Relaxed surfaces of AsSiH (P3m1)

Miller indices refer to the conventional cell with roughly a = 3.7 Å, c = 4.8 Å. A slab's termination, or an adsorbate's site, needn't be the most stable one. Unless it was free, the lattice is the bulk crystal's, which may come from another functional.

A (0001) slab (3 As, 3 H and 3 Si atoms), relaxed in r2SCAN with the first 3 atoms held:
9
Lattice="3.6664 0 0 -1.8332 3.1752 0 0 0 27.0294" pbc="T T F"
As 1.833 1.058 12.244
Si 0 2.117 13.297
H 0 2.117 14.785
As 1.833 1.058 6.936
Si 0 2.117 7.983
H 0 2.117 9.473
As 1.833 1.058 17.568
Si 0 2.117 18.616
H 0 2.117 20.107

A (10-13) slab (10 As, 10 H and 10 Si atoms), relaxed in r2SCAN with the first 15 atoms held:
30
Lattice="3.6664 0 0 1.8332 10.9029 0 0 0 29.4876" pbc="T T F"
As 3.666 0.774 11.574
H 3.666 5.709 11.734
Si 1.833 2.211 11.979
As 3.666 8.903 13.119
H 1.833 2.935 13.279
Si 1.833 10.34 13.524
As 1.833 6.129 14.664
H 3.666 0.161 14.824
Si 3.666 7.565 15.068
As 3.666 3.355 16.209
H 3.666 8.289 16.369
Si 1.833 4.791 16.613
As 1.833 0.581 17.753
H 1.833 5.515 17.913
Si 3.666 2.017 18.158
As 1.833 9.811 8.067
As 3.666 6.364 8.481
Si 1.833 7.698 9.205
Si 3.666 10.297 9.489
As 1.833 3.541 10.026
Si 3.666 4.992 10.418
H 3.666 9.251 10.552
H 1.833 7.869 10.684
H 3.666 2.762 19.447
As 1.833 8.771 19.668
Si 3.666 10.256 19.784
H 1.833 0.25 20.976
Si 1.833 8.249 22.02
As 3.666 6.866 22.576
H 1.833 9.566 22.725

A (01-13) slab (10 As, 10 H and 10 Si atoms), relaxed in r2SCAN with the first 16 atoms held:
30
Lattice="3.6664 0 0 -1.8332 10.9029 0 0 0 30.5175" pbc="T T F"
Si 1.833 7.028 11.33
H 0 10.526 11.574
As 0 7.44 12.764
Si 0 9.802 12.875
H 0 2.397 13.119
As 1.833 10.214 14.309
Si 0 1.673 14.419
H 1.833 5.171 14.664
As 1.833 2.086 15.854
Si 1.833 4.447 15.964
H 0 7.945 16.209
As 0 4.86 17.398
Si 0 7.221 17.509
H 1.833 10.719 17.753
As 1.833 7.634 18.943
Si 1.833 9.995 19.054
H 1.833 5.278 6.843
Si 1.833 3.774 6.853
As 0 2.893 8.02
H 0 6.098 8.583
Si 0 4.842 9.385
H 1.833 7.837 10.078
As 1.833 4.703 10.907
H 1.833 2.574 19.35
H 0 5.085 20.401
As 0 10.378 20.502
Si 1.833 1.84 20.646
Si 0 4.662 21.826
As 0 2.257 22.096
As 1.833 4.967 23.208
